Relaxed point defects in K2SmP2S7 (C2)

Each is one defect in a periodic cell, named by the atoms that it adds and removes. Nearby atoms may have rearranged, and its site needn't be the most stable one. Unless it was free, the lattice is the bulk crystal's, which may come from another functional.

One interstitial P atom (K8P9S28Sm4, charge +5), loosely relaxed in r2SCAN+rVV10:
49
Lattice="-0.3767 6.6941 -8.4775 0.3767 6.6941 8.4775 11.1004 3.3471 1.8567" pbc="T T T"
K 0.093 6.698 -6.384
S 8.331 8.412 -5.834
P 4.05 6.713 -5.742
S 3.158 8.347 -4.902
K 6.034 9.803 -4.177
K 4.039 6.536 -2.339
S 7.334 5.344 -1.737
S 7.363 11.901 -1.603
S 4.617 9.95 -1.524
S 7.729 8.654 -1.421
P 0.831 3.508 -0.95
P 6.536 3.78 -0.851
P 6.527 10.193 -0.875
P 0.553 10.162 -0.776
S 1.837 1.791 -0.718
S 1.646 8.465 -0.66
S 10.665 7.083 -0.576
S 2.002 5.056 -0.397
K 10.386 10.282 -0.383
S 1.667 11.762 -0.39
S 10.272 13.575 -0.351
S 4.75 7.092 0.651
S 4.746 13.874 0.739
Sm 7.628 6.86 0.753
Sm 3.52 9.905 1.033
Sm 7.465 13.03 0.98
Sm 3.5 3.06 1.167
S 6.423 10.341 1.178
P 8.399 3.135 1.285
S 6.419 4.082 1.29
S 9.585 4.674 1.361
K 0.937 6.729 2.042
S 0.703 3.322 2.606
P 4.588 6.796 2.674
P 10.827 7.108 2.848
S 9.256 8.261 2.817
S 0.429 9.941 2.757
S 9.229 11.59 2.764
S 3.18 11.855 3.049
P 10.578 13.004 2.968
S 3.57 5.11 3.197
S 6.491 6.744 3.413
S 3.54 8.365 3.452
S 6.254 13.075 3.553
K 6.492 9.911 4.196
K 0.647 6.838 5.563
K 4.635 6.385 6.156
S 5.167 9.806 6.998
S 8.45 8.956 7.848

One interstitial P atom (K8P9S28Sm4, charge -1), loosely relaxed in r2SCAN+rVV10:
49
Lattice="-0.3767 6.6941 -8.4775 0.3767 6.6941 8.4775 11.1004 3.3471 1.8567" pbc="T T T"
K 0.204 6.56 -6.538
P 4.027 6.673 -5.837
P 2.596 7.935 -4.902
S 3.618 9.7 -4.635
K 6.749 9.774 -4.276
K 4.115 6.335 -2.373
S 7.345 5.134 -1.709
S 4.867 9.991 -1.687
S 7.588 11.858 -1.647
S 7.884 8.622 -1.21
P 0.665 10 -0.966
P 0.606 3.28 -0.896
P 6.693 10.224 -0.843
S 1.796 8.337 -0.701
S 1.824 11.637 -0.663
S 10.589 13.367 -0.704
S 1.698 1.609 -0.61
S 1.754 4.915 -0.628
S 10.484 6.575 -0.625
K 10.563 10.042 -0.336
S 4.913 7.354 0.52
S 4.759 13.896 0.661
Sm 7.628 6.501 0.775
Sm 3.604 9.915 0.829
Sm 7.528 13.292 0.819
Sm 3.358 3.146 1.234
S 6.301 3.9 1.155
S 6.39 10.614 1.15
K 0.42 6.728 1.913
S 9.237 8.311 2.366
S 0.457 9.962 2.438
S 9.28 11.704 2.356
S 9.282 14.99 2.35
S 0.476 3.429 2.491
P 4.529 7.003 2.517
S 9.291 5.01 2.557
P 10.404 6.694 2.743
P 10.433 13.342 2.667
S 3.091 5.66 2.78
S 3.309 11.688 2.91
S 6.32 6.503 3.351
S 3.88 8.727 3.351
S 6.283 13.26 3.445
K 6.899 9.792 4.187
K 4.522 6.478 6.027
S 5.017 9.847 6.924
S 8.122 8.615 7.252
P 6.877 10.185 7.636
K 10.816 9.993 8.26

One interstitial P atom (K8P9S28Sm4, charge -3), loosely relaxed in r2SCAN+rVV10:
49
Lattice="-0.3767 6.6941 -8.4775 0.3767 6.6941 8.4775 11.1004 3.3471 1.8567" pbc="T T T"
K 0.374 6.672 -6.388
P 4.208 6.939 -5.663
S 6.078 6.649 -4.926
S 3.3 8.564 -4.821
K 6.56 9.778 -4.258
K 4.059 6.458 -2.236
S 7.068 11.931 -1.723
S 7.084 5.356 -1.594
S 4.699 9.659 -1.611
P 0.484 10.023 -1.294
S 7.861 8.747 -1.053
P 0.712 3.46 -0.878
S 10.956 7.023 -0.791
S 1.719 8.414 -0.792
P 6.467 10.214 -0.817
P 6.45 3.631 -0.729
S 1.724 1.733 -0.579
S 9.942 12.776 -0.632
S 1.867 5.073 -0.374
S 2.325 12.073 -0.207
K 10.511 9.956 0.085
S 4.659 7.315 0.806
Sm 7.596 13.245 0.829
S 4.839 14.149 0.847
S 9.317 4.612 0.878
Sm 7.541 6.589 1.026
Sm 3.316 10.049 0.965
Sm 3.398 3.25 1.165
S 6.209 10.686 1.177
S 6.096 4.052 1.274
K 0.695 6.873 1.972
S 9.367 15.082 2.235
S 0.607 10.08 2.283
S 0.643 3.513 2.533
P 10.487 13.419 2.527
S 9.316 8.46 2.569
S 9.275 11.782 2.631
P 10.475 6.801 2.823
P 4.418 6.992 2.808
P 9.258 5.054 2.894
S 3.231 5.379 3.205
S 3.456 12.014 3.254
S 6.28 6.72 3.582
S 3.505 8.6 3.627
K 6.74 9.972 4.245
K 0.572 6.175 6.044
K 4.601 6.585 6.287
S 4.995 9.858 6.989
S 8.144 8.814 7.389

One interstitial P atom (K8P9S28Sm4, charge +2, atomic moments summing to 0.5 μB), loosely relaxed in r2SCAN+rVV10:
49
Lattice="-0.3767 6.6941 -8.4775 0.3767 6.6941 8.4775 11.1004 3.3471 1.8567" pbc="T T T"
K 0.186 6.544 -6.487
P 4.128 6.885 -5.784
S 3.35 8.557 -4.94
K 6.581 9.738 -4.236
K 4.205 6.458 -2.351
S 7.495 5.22 -1.604
S 4.757 9.926 -1.609
S 7.426 11.896 -1.639
S 7.845 8.679 -1.104
P 0.776 10.047 -1.034
S 1.781 11.748 -0.94
S 1.861 8.393 -0.818
P 6.59 10.245 -0.8
S 10.531 13.123 -0.84
P 0.659 3.382 -0.67
S 1.753 1.713 -0.41
S 1.808 5.01 -0.376
S 10.512 6.73 -0.375
K 10.588 9.905 -0.206
S 4.774 7.305 0.648
S 4.697 13.975 0.677
Sm 7.448 13.331 0.809
Sm 7.596 6.641 0.891
Sm 3.659 3.289 1.047
Sm 3.521 9.99 0.957
S 6.457 3.923 1.202
S 6.295 10.655 1.196
K 0.746 6.961 2.024
S 0.546 10.08 2.232
S 9.351 11.742 2.211
S 9.299 15.052 2.189
P 10.435 13.415 2.502
S 0.674 3.052 2.66
S 9.255 5.076 2.722
P 4.516 6.935 2.652
S 9.354 8.431 2.826
P 10.345 6.73 2.899
S 3.277 12.003 3.032
S 3.371 5.304 3.063
S 6.372 6.711 3.44
S 3.586 8.562 3.429
S 6.372 13.26 3.443
K 6.819 9.934 4.215
P 0.453 4.408 4.254
K 4.67 6.541 6.099
S 5.129 10.001 6.918
S 8.156 8.638 7.215
P 7.011 10.251 7.655
K 10.731 10.293 8.278

One interstitial S atom (K8P8S29Sm4, charge +2), loosely relaxed in r2SCAN+rVV10:
49
Lattice="-0.3767 6.6941 -8.4775 0.3767 6.6941 8.4775 11.1004 3.3471 1.8567" pbc="T T T"
K 0.138 6.477 -6.498
P 4.123 6.9 -5.801
S 3.378 8.564 -4.913
K 6.607 9.715 -4.231
K 4.243 6.487 -2.359
S 7.4 11.91 -1.678
S 7.482 5.261 -1.574
S 4.773 9.899 -1.628
S 4.718 3.363 -1.529
S 7.877 8.707 -1.068
P 0.784 10.029 -1.113
S 1.783 11.733 -0.992
S 1.88 8.387 -0.883
P 6.607 3.598 -0.808
P 6.594 10.259 -0.808
S 10.418 13.223 -0.841
P 0.629 3.372 -0.597
S 1.742 1.712 -0.329
S 1.775 5.008 -0.337
S 10.487 6.719 -0.308
K 10.674 9.902 -0.318
S 4.769 7.293 0.651
S 4.695 14.023 0.667
Sm 7.415 13.342 0.773
Sm 7.605 6.663 0.921
Sm 3.516 9.977 0.93
Sm 3.659 3.319 1.087
S 6.455 3.946 1.224
S 6.26 10.687 1.175
K 0.757 6.921 2.07
S 9.358 11.697 2.076
S 0.553 10.015 2.161
S 9.301 15.005 2.18
P 10.442 13.361 2.43
S 0.797 2.991 2.664
S 9.248 5.061 2.74
P 4.516 6.97 2.664
P 10.348 6.704 2.998
S 9.377 8.41 3.01
S 3.258 12.023 2.987
S 3.402 5.331 3.106
S 6.377 6.774 3.449
S 3.57 8.599 3.418
S 6.372 13.254 3.411
S 0.551 4.27 4.239
K 6.774 9.975 4.219
K 4.673 6.526 6.093
S 8.11 8.672 7.212
K 10.723 10.267 8.266

One interstitial S atom (K8P8S29Sm4, charge -2), relaxed in r2SCAN+rVV10:
49
Lattice="-0.3767 6.6941 -8.4775 0.3767 6.6941 8.4775 11.1004 3.3471 1.8567" pbc="T T T"
K 0.264 6.734 -6.563
P 4.186 6.905 -5.802
S 3.391 8.562 -4.961
K 6.567 9.926 -4.302
K 4.158 6.386 -2.336
S 7.353 5.175 -1.653
S 4.704 9.97 -1.607
S 7.451 11.858 -1.633
S 7.754 8.642 -1.212
P 0.638 10 -0.905
P 6.5 3.566 -0.754
P 6.56 10.229 -0.807
S 1.724 1.632 -0.709
P 0.451 3.284 -0.723
S 1.735 4.931 -0.686
S 1.766 8.337 -0.654
S 10.416 6.539 -0.571
S 1.795 11.647 -0.644
S 10.504 13.354 -0.614
K 10.526 9.988 -0.323
S 4.822 7.364 0.642
S 4.831 13.992 0.676
Sm 7.712 6.577 0.845
Sm 3.383 3.221 0.928
Sm 7.63 13.228 0.862
Sm 3.481 9.929 0.998
S 6.162 4.072 1.203
S 6.293 10.626 1.202
K 0.517 6.535 2.023
S 9.319 8.436 2.094
S 0.945 3.201 2.342
S 0.622 10.012 2.461
S 9.354 11.706 2.546
S 9.321 15.014 2.482
S 9.281 5.035 2.63
P 4.529 6.912 2.633
P 10.476 13.374 2.762
S 3.265 5.36 2.957
S 3.287 12.045 2.995
P 10.182 6.829 3.247
S 6.355 6.62 3.458
S 3.665 8.563 3.466
S 6.398 13.228 3.465
K 7.174 9.652 4.219
S 9.234 7.398 4.993
K 4.527 6.539 6.11
S 5.094 9.87 6.825
S 8.157 8.712 7.553
K 10.856 10.04 8.309

One interstitial S atom (K8P8S29Sm4, charge -4), loosely relaxed in r2SCAN+rVV10:
49
Lattice="-0.3767 6.6941 -8.4775 0.3767 6.6941 8.4775 11.1004 3.3471 1.8567" pbc="T T T"
K 0.306 6.639 -6.544
S 5.37 8.533 -6.319
P 4.125 6.697 -5.637
S 2.475 8.283 -5.134
K 6.806 10.221 -4.309
K 4.063 6.431 -2.366
S 7.668 5.114 -1.781
S 4.77 9.976 -1.684
S 7.875 8.75 -1.515
S 7.404 12.014 -1.544
P 0.657 10.073 -0.956
P 6.623 10.244 -0.906
P 6.634 3.65 -0.802
P 0.636 3.438 -0.693
S 1.757 11.745 -0.677
S 10.628 13.386 -0.709
S 1.795 1.767 -0.605
S 1.849 8.472 -0.611
S 1.829 5.067 -0.499
S 10.601 6.747 -0.523
K 10.612 10.115 -0.33
S 4.785 7.441 0.64
Sm 7.799 6.795 0.676
S 4.403 12.899 0.759
S 6.319 4.466 1.04
Sm 3.523 10.21 1.118
S 6.496 10.348 1.128
Sm 7.277 13.246 1.118
Sm 3.539 3.178 1.265
K 0.631 6.702 1.957
S 9.233 8.558 2.146
S 9.34 5.142 2.434
S 0.518 10.028 2.418
S 9.368 11.696 2.378
S 9.238 15.002 2.458
S 1.048 3.106 2.633
P 4.593 6.973 2.631
P 10.427 13.382 2.676
P 10.393 6.874 2.978
S 3.345 5.417 3.053
S 6.459 6.627 3.372
S 3.125 11.693 3.413
S 3.807 8.63 3.5
S 6.298 12.563 3.654
K 7.036 9.612 4.267
K 4.643 6.635 6.155
S 5.164 9.935 6.928
S 8.161 8.663 7.533
K 10.801 10.14 8.382

One interstitial S atom (K8P8S29Sm4, charge +1, atomic moments summing to 0.6 μB), relaxed in r2SCAN+rVV10:
49
Lattice="-0.3767 6.6941 -8.4775 0.3767 6.6941 8.4775 11.1004 3.3471 1.8567" pbc="T T T"
K 0.201 6.615 -6.416
P 4.158 6.914 -5.819
S 3.328 8.573 -4.991
K 6.548 9.792 -4.254
K 4.185 6.488 -2.368
S 7.404 11.911 -1.656
S 7.514 5.21 -1.622
S 4.735 9.94 -1.598
S 7.823 8.676 -1.176
P 0.639 9.992 -0.887
P 0.724 3.349 -0.839
P 6.636 3.571 -0.806
P 6.588 10.253 -0.822
S 1.813 8.374 -0.669
S 1.736 11.671 -0.744
S 10.649 6.673 -0.583
S 1.844 4.993 -0.514
S 10.369 13.132 -0.522
S 1.808 1.686 -0.45
K 10.514 9.957 -0.112
S 4.785 7.305 0.65
S 4.824 14.019 0.661
Sm 7.574 6.641 0.831
Sm 7.593 13.273 0.859
Sm 3.661 3.303 1.011
Sm 3.514 9.987 0.983
S 6.402 3.984 1.204
S 6.332 10.635 1.185
K 0.805 6.938 2.024
S 9.309 15.035 2.418
S 0.681 3.308 2.472
S 9.299 5.035 2.507
S 9.329 8.376 2.542
S 0.593 10.097 2.463
S 9.315 11.732 2.572
P 10.379 6.7 2.683
P 4.545 6.925 2.659
P 10.444 13.395 2.768
S 3.387 5.308 3.041
S 3.293 12.04 2.99
S 6.403 6.67 3.436
S 3.65 8.561 3.463
S 6.375 13.279 3.456
K 6.944 9.876 4.233
S 11.024 7.884 5.695
K 4.582 6.485 6.114
S 5.154 9.989 6.886
S 8.188 8.662 7.325
K 10.865 10.131 8.257

One interstitial S atom (K8P8S29Sm4, charge -1, atomic moments summing to 0.7 μB), loosely relaxed in r2SCAN+rVV10:
49
Lattice="-0.3767 6.6941 -8.4775 0.3767 6.6941 8.4775 11.1004 3.3471 1.8567" pbc="T T T"
K 0.169 6.598 -6.523
P 4.191 6.876 -5.783
S 3.473 8.555 -4.914
K 6.563 9.83 -4.287
K 4.17 6.413 -2.339
S 7.392 5.143 -1.661
S 7.418 11.868 -1.657
S 4.671 9.979 -1.604
S 7.709 8.628 -1.29
P 0.62 10.032 -0.9
P 0.517 3.37 -0.75
P 6.509 3.537 -0.784
P 6.542 10.222 -0.848
S 1.765 8.381 -0.665
S 1.68 1.696 -0.6
S 10.48 6.657 -0.553
S 1.768 11.682 -0.632
S 10.481 13.364 -0.602
S 1.748 4.991 -0.546
K 10.463 10.036 -0.297
S 4.767 7.317 0.669
S 4.809 13.985 0.691
Sm 7.632 6.582 0.817
Sm 7.612 13.218 0.847
Sm 3.437 3.216 1.028
Sm 3.473 9.948 1.007
S 6.243 3.989 1.201
S 6.302 10.614 1.162
K 0.579 6.689 2.01
S 9.17 8.435 2.068
S 0.942 2.934 2.396
S 0.579 10.026 2.478
S 9.343 11.708 2.533
S 9.278 15.012 2.455
S 9.256 5.093 2.613
P 4.499 6.896 2.671
P 10.45 13.381 2.761
S 3.244 5.339 3.019
P 10.308 6.823 3.013
S 3.263 12.045 3.017
S 6.338 6.545 3.449
S 3.675 8.565 3.494
S 6.405 13.15 3.451
K 7.102 9.667 4.214
S 9.799 7.572 4.901
K 4.531 6.512 6.132
S 5.056 9.9 6.877
S 8.108 8.644 7.413
K 10.787 10.095 8.314

One interstitial S atom (K8P8S29Sm4, charge -3, atomic moments summing to 0.5 μB), loosely relaxed in r2SCAN+rVV10:
49
Lattice="-0.3767 6.6941 -8.4775 0.3767 6.6941 8.4775 11.1004 3.3471 1.8567" pbc="T T T"
S 5.298 8.492 -6.598
K 0.33 6.636 -6.46
P 4.097 6.738 -5.807
S 2.659 8.24 -5.052
K 6.651 10.079 -4.364
K 4.028 6.52 -2.398
S 7.659 5.216 -1.681
S 4.797 9.885 -1.677
S 7.91 8.634 -1.6
S 7.481 11.892 -1.566
S 4.789 3.36 -1.483
P 0.63 10.064 -0.927
P 6.676 10.126 -0.95
P 0.773 3.417 -0.833
P 6.658 3.698 -0.758
S 1.764 11.711 -0.654
S 10.569 13.384 -0.672
S 10.732 6.765 -0.612
S 1.795 8.442 -0.61
S 1.88 1.746 -0.53
S 1.884 5.068 -0.497
K 10.529 10.119 -0.25
S 4.586 12.671 0.62
Sm 7.606 6.953 0.723
S 4.646 7.298 0.683
Sm 7.355 13.221 1.02
S 6.399 4.476 1.127
S 6.635 10.045 1.106
Sm 3.557 10.122 1.083
Sm 3.569 3.312 1.308
K 0.747 6.793 2.028
S 9.31 5.171 2.399
S 9.386 8.454 2.417
S 0.494 10.059 2.447
S 9.227 15.018 2.448
S 0.489 3.427 2.534
S 9.327 11.702 2.451
P 10.484 6.779 2.745
P 4.526 6.942 2.708
P 10.403 13.395 2.713
S 3.397 5.311 3.257
S 3.235 11.725 3.324
S 6.436 6.739 3.41
S 3.654 8.584 3.52
S 6.278 12.829 3.655
K 6.896 9.833 4.297
K 4.676 6.71 6.179
S 8.154 8.695 7.495
K 10.813 10.137 8.369

K in place of one Sm atom (K9P8S28Sm3, charge -2), loosely relaxed in r2SCAN+rVV10:
48
Lattice="-0.3767 6.6941 -8.4775 0.3767 6.6941 8.4775 11.1004 3.3471 1.8567" pbc="T T T"
K 0.402 6.876 -6.53
P 4.195 6.864 -5.729
S 3.39 8.41 -4.738
K 6.426 9.769 -4.322
K 4.201 6.305 -2.312
S 7.4 5.152 -1.718
S 4.735 10.05 -1.598
S 7.532 11.866 -1.627
S 7.718 8.603 -1.283
P 0.542 3.333 -0.981
S 1.568 5.058 -0.925
P 0.695 10.062 -0.916
S 1.654 1.684 -0.781
P 6.607 10.235 -0.848
S 1.837 8.41 -0.709
S 10.279 6.569 -0.612
S 1.83 11.709 -0.62
S 10.554 13.405 -0.616
K 10.347 10.097 -0.288
Sm 7.577 6.499 0.794
S 4.68 7.224 0.778
S 4.87 13.953 0.76
Sm 7.611 13.292 0.875
Sm 3.555 9.96 0.994
S 6.507 3.894 1.134
K 3.403 3.47 1.151
S 6.404 10.576 1.165
K 0.695 6.651 1.834
S 9.197 8.364 2.306
S 0.339 3.502 2.533
S 0.685 9.981 2.452
S 9.396 11.727 2.499
S 9.37 15.021 2.518
S 9.274 5.063 2.553
P 10.38 6.756 2.721
P 4.515 6.97 2.842
P 10.536 13.38 2.757
S 3.305 11.975 2.992
S 3.194 5.596 3.448
S 6.398 6.536 3.471
S 3.947 8.803 3.521
S 6.439 13.141 3.483
K 7.052 9.79 4.211
K 4.61 6.672 6.235
S 5.147 9.865 6.787
S 8.191 8.593 7.257
P 6.943 10.181 7.608
K 10.771 10.054 8.305

K in place of one Sm atom (K9P8S28Sm3, charge -1, atomic moments summing to 0.7 μB), relaxed in r2SCAN+rVV10:
48
Lattice="-0.3767 6.6941 -8.4775 0.3767 6.6941 8.4775 11.1004 3.3471 1.8567" pbc="T T T"
K 0.423 6.857 -6.509
P 4.207 6.862 -5.732
S 3.37 8.4 -4.755
K 6.445 9.766 -4.306
K 4.201 6.396 -2.316
S 7.426 5.123 -1.709
S 4.721 10.078 -1.591
S 7.561 11.83 -1.611
S 7.66 8.561 -1.286
P 0.516 3.331 -0.989
S 1.579 5.036 -0.953
P 0.679 10.062 -0.931
S 1.671 1.701 -0.819
P 6.596 10.223 -0.836
S 1.828 8.41 -0.734
S 1.829 11.709 -0.652
S 10.263 6.579 -0.626
S 10.532 13.411 -0.626
K 10.318 10.108 -0.323
Sm 7.563 6.512 0.808
S 4.667 7.224 0.779
S 4.866 13.937 0.755
Sm 7.619 13.279 0.887
Sm 3.54 9.97 0.997
K 3.404 3.474 1.178
S 6.509 3.894 1.151
S 6.402 10.562 1.175
K 0.718 6.658 1.859
S 9.21 8.358 2.32
S 0.702 9.991 2.44
S 0.361 3.488 2.528
S 9.287 5.054 2.538
S 9.406 11.72 2.505
S 9.368 15.017 2.52
P 10.388 6.745 2.731
P 4.523 6.976 2.839
P 10.541 13.38 2.753
S 3.342 11.959 3.021
S 3.243 5.577 3.467
S 6.42 6.587 3.469
S 3.909 8.784 3.533
S 6.452 13.166 3.488
K 7.045 9.828 4.211
K 4.65 6.666 6.232
S 5.128 9.935 6.807
S 8.122 8.56 7.238
P 6.943 10.179 7.635
K 10.751 10.021 8.272

K in place of one P atom (K9P7S28Sm4, charge +2), loosely relaxed in r2SCAN+rVV10:
48
Lattice="-0.3767 6.6941 -8.4775 0.3767 6.6941 8.4775 11.1004 3.3471 1.8567" pbc="T T T"
K 0.251 6.63 -6.395
P 4.266 6.849 -5.689
S 3.568 8.59 -4.906
K 6.78 9.646 -4.313
K 1.477 10.279 -3.318
K 4.368 6.329 -2.275
S 7.257 11.894 -1.784
S 4.709 10.048 -1.581
S 7.533 5.17 -1.55
S 7.816 8.624 -1.244
S 9.167 12.264 -1.223
P 0.701 3.33 -0.87
P 6.569 10.114 -0.809
S 1.823 1.646 -0.682
P 6.642 3.528 -0.746
S 1.867 4.974 -0.544
S 10.532 6.708 -0.545
S 1.859 11.582 -0.454
S 1.12 9.663 -0.374
K 10.55 9.809 0
S 4.717 7.414 0.662
S 4.78 13.83 0.756
Sm 7.611 6.61 0.923
Sm 7.61 13.258 0.877
Sm 3.554 3.179 1.012
Sm 3.647 10.147 1.138
S 6.339 3.948 1.246
S 6.51 10.541 1.19
K 0.683 6.759 2.129
S 9.542 14.914 2.129
S 0.744 3.184 2.411
S 9.455 11.659 2.496
S 9.332 4.991 2.556
S 9.373 8.279 2.606
P 4.475 6.963 2.652
P 10.507 6.622 2.776
S 0.237 10.153 2.788
P 10.525 13.313 2.874
S 3.324 5.308 2.956
S 3.382 12.027 3.261
S 6.322 6.722 3.455
S 3.49 8.534 3.48
S 6.504 13.187 3.516
K 7.106 9.861 4.301
K 4.576 6.761 6.14
S 5.175 9.918 6.921
S 8.202 8.614 7.353
K 10.761 10.265 8.265

K in place of one P atom (K9P7S28Sm4, charge -2), loosely relaxed in r2SCAN+rVV10:
48
Lattice="-0.3767 6.6941 -8.4775 0.3767 6.6941 8.4775 11.1004 3.3471 1.8567" pbc="T T T"
K 0.325 6.532 -6.64
P 4.105 6.868 -5.731
S 3.387 8.623 -4.985
K 6.544 9.888 -4.308
K 1.823 10.242 -3.013
K 4.137 6.453 -2.252
S 4.897 9.709 -1.779
S 7.426 5.19 -1.619
S 7.466 11.874 -1.618
S 7.963 8.699 -0.958
P 0.616 3.284 -0.822
P 6.578 3.545 -0.803
S 1.988 8.105 -0.789
P 6.601 10.208 -0.813
S 1.74 1.625 -0.644
S 1.699 4.969 -0.624
S 2.197 11.998 -0.639
S 10.4 6.548 -0.479
K 10.505 10.176 0.044
S 10.278 13.345 0.311
Sm 3.193 9.938 0.602
S 5.014 7.289 0.668
S 4.776 14.072 0.768
Sm 7.684 6.547 0.926
Sm 7.483 13.219 0.927
Sm 3.461 3.244 0.985
S 6.099 10.685 1.116
S 6.306 3.952 1.192
K 0.739 6.868 1.841
S 0.582 10.037 1.91
P 10.206 13.354 2.383
S 0.7 3.233 2.518
P 4.587 6.948 2.626
S 9.07 15.03 2.644
S 9.333 4.984 2.704
S 9.346 8.301 2.665
S 9.113 11.657 2.704
S 3.303 5.364 2.9
P 10.473 6.643 2.866
S 3.247 12.04 3.139
S 3.683 8.571 3.401
S 6.384 6.571 3.523
S 6.306 13.207 3.549
K 6.741 9.888 4.13
K 4.755 6.665 6.227
S 5.09 9.953 6.891
S 8.129 8.628 7.328
K 10.855 9.869 8.594

K in place of one P atom (K9P7S28Sm4, charge -4), loosely relaxed in r2SCAN+rVV10:
48
Lattice="-0.3767 6.6941 -8.4775 0.3767 6.6941 8.4775 11.1004 3.3471 1.8567" pbc="T T T"
K 0.31 6.468 -6.592
P 4.225 6.952 -5.708
S 3.474 8.714 -4.97
K 6.663 9.729 -4.278
K 1.761 10.14 -2.856
K 4.084 6.456 -2.224
S 4.791 9.551 -1.718
S 7.296 11.77 -1.718
S 4.612 3.329 -1.602
S 7.227 5.379 -1.619
P 0.56 3.231 -0.867
S 7.907 8.704 -0.87
P 6.482 3.661 -0.835
P 6.473 10.177 -0.797
S 9.902 13.423 -0.811
S 1.722 1.594 -0.673
S 1.592 4.952 -0.697
S 1.925 8.028 -0.611
S 10.31 6.438 -0.487
S 2.248 11.962 -0.516
K 10.47 10.365 -0.107
S 4.985 7.354 0.776
Sm 3.093 9.891 0.819
Sm 7.79 13.262 0.757
S 4.891 14.158 0.793
Sm 3.415 3.247 0.981
Sm 7.647 6.537 0.968
S 6.039 10.759 1.118
S 6.235 4.017 1.186
K 0.61 6.812 1.931
S 0.761 3.182 2.446
S 0.621 9.968 2.387
P 10.7 13.346 2.364
S 9.308 11.683 2.508
S 9.293 14.985 2.546
S 9.329 4.937 2.716
P 4.586 6.936 2.726
S 9.343 8.251 2.685
S 3.24 5.388 2.928
P 10.471 6.589 2.852
S 3.323 12.149 3.18
S 6.378 6.469 3.584
S 3.766 8.552 3.594
S 6.413 13.282 3.564
K 6.879 10.011 4.113
K 4.776 6.65 6.316
S 8.109 8.814 7.268
K 10.926 9.69 8.543

K in place of one P atom (K9P7S28Sm4, charge -1, atomic moments summing to 0.6 μB), relaxed in r2SCAN+rVV10:
48
Lattice="-0.3767 6.6941 -8.4775 0.3767 6.6941 8.4775 11.1004 3.3471 1.8567" pbc="T T T"
K 0.274 6.553 -6.594
P 4.112 6.837 -5.754
S 3.384 8.578 -4.986
K 6.557 9.858 -4.276
K 1.809 10.291 -3.122
K 4.135 6.456 -2.3
S 4.851 9.789 -1.734
S 7.443 5.179 -1.61
S 7.481 11.871 -1.607
S 7.919 8.678 -1.029
P 0.634 3.307 -0.849
P 6.595 3.533 -0.793
S 1.916 8.228 -0.775
P 6.603 10.212 -0.811
S 1.775 1.653 -0.664
S 1.763 4.971 -0.612
S 2.105 11.914 -0.629
S 10.438 6.602 -0.513
K 10.456 10.13 0.048
S 10.344 13.331 0.354
S 4.908 7.286 0.647
Sm 3.293 9.987 0.737
S 4.769 14.027 0.742
Sm 7.654 6.569 0.896
Sm 7.513 13.219 0.932
Sm 3.494 3.234 0.993
S 6.167 10.651 1.146
S 6.317 3.949 1.203
K 0.7 6.854 1.906
S 0.604 10.033 1.953
P 10.227 13.355 2.428
S 0.691 3.232 2.492
S 9.325 5.006 2.645
P 4.551 6.949 2.628
S 9.349 8.311 2.627
S 9.085 15.029 2.644
S 9.129 11.661 2.723
P 10.475 6.654 2.832
S 3.292 5.356 2.914
S 3.236 12.012 3.099
S 3.655 8.569 3.424
S 6.369 6.6 3.482
S 6.309 13.18 3.532
K 6.799 9.862 4.172
K 4.74 6.619 6.206
S 5.111 9.936 6.898
S 8.151 8.618 7.336
K 10.829 9.907 8.582

K in place of one P atom (K9P7S28Sm4, charge -3, atomic moments summing to 0.6 μB), loosely relaxed in r2SCAN+rVV10:
48
Lattice="-0.3767 6.6941 -8.4775 0.3767 6.6941 8.4775 11.1004 3.3471 1.8567" pbc="T T T"
K 0.306 6.469 -6.611
P 4.192 6.918 -5.711
S 3.472 8.681 -4.969
K 6.675 9.747 -4.279
K 1.838 10.208 -2.963
K 4.091 6.485 -2.223
S 4.83 9.659 -1.755
S 7.354 11.847 -1.677
S 7.312 5.295 -1.613
S 7.91 8.715 -0.915
P 0.586 3.267 -0.828
P 6.523 3.605 -0.819
P 6.519 10.216 -0.802
S 1.724 1.617 -0.651
S 1.899 8.109 -0.696
S 1.645 4.966 -0.624
S 2.174 11.969 -0.571
S 10.357 6.525 -0.472
S 10.101 13.346 -0.212
K 10.502 10.212 -0.069
S 4.976 7.327 0.732
Sm 3.098 9.922 0.748
S 4.833 14.117 0.785
Sm 7.621 13.232 0.873
Sm 3.439 3.245 0.994
Sm 7.648 6.552 0.952
S 6.052 10.729 1.124
S 6.275 3.981 1.192
K 0.658 6.849 1.89
S 0.605 9.989 2.187
P 10.528 13.324 2.227
S 0.711 3.183 2.504
S 9.268 11.652 2.507
S 9.25 14.982 2.501
S 9.323 4.95 2.692
P 4.575 6.942 2.69
S 9.335 8.265 2.697
S 3.254 5.377 2.918
P 10.461 6.605 2.871
S 3.31 12.11 3.183
S 3.727 8.556 3.532
S 6.373 6.505 3.554
S 6.396 13.259 3.561
K 6.82 9.959 4.127
K 4.751 6.633 6.283
S 5.031 9.992 6.891
S 8.114 8.734 7.286
K 10.894 9.81 8.526
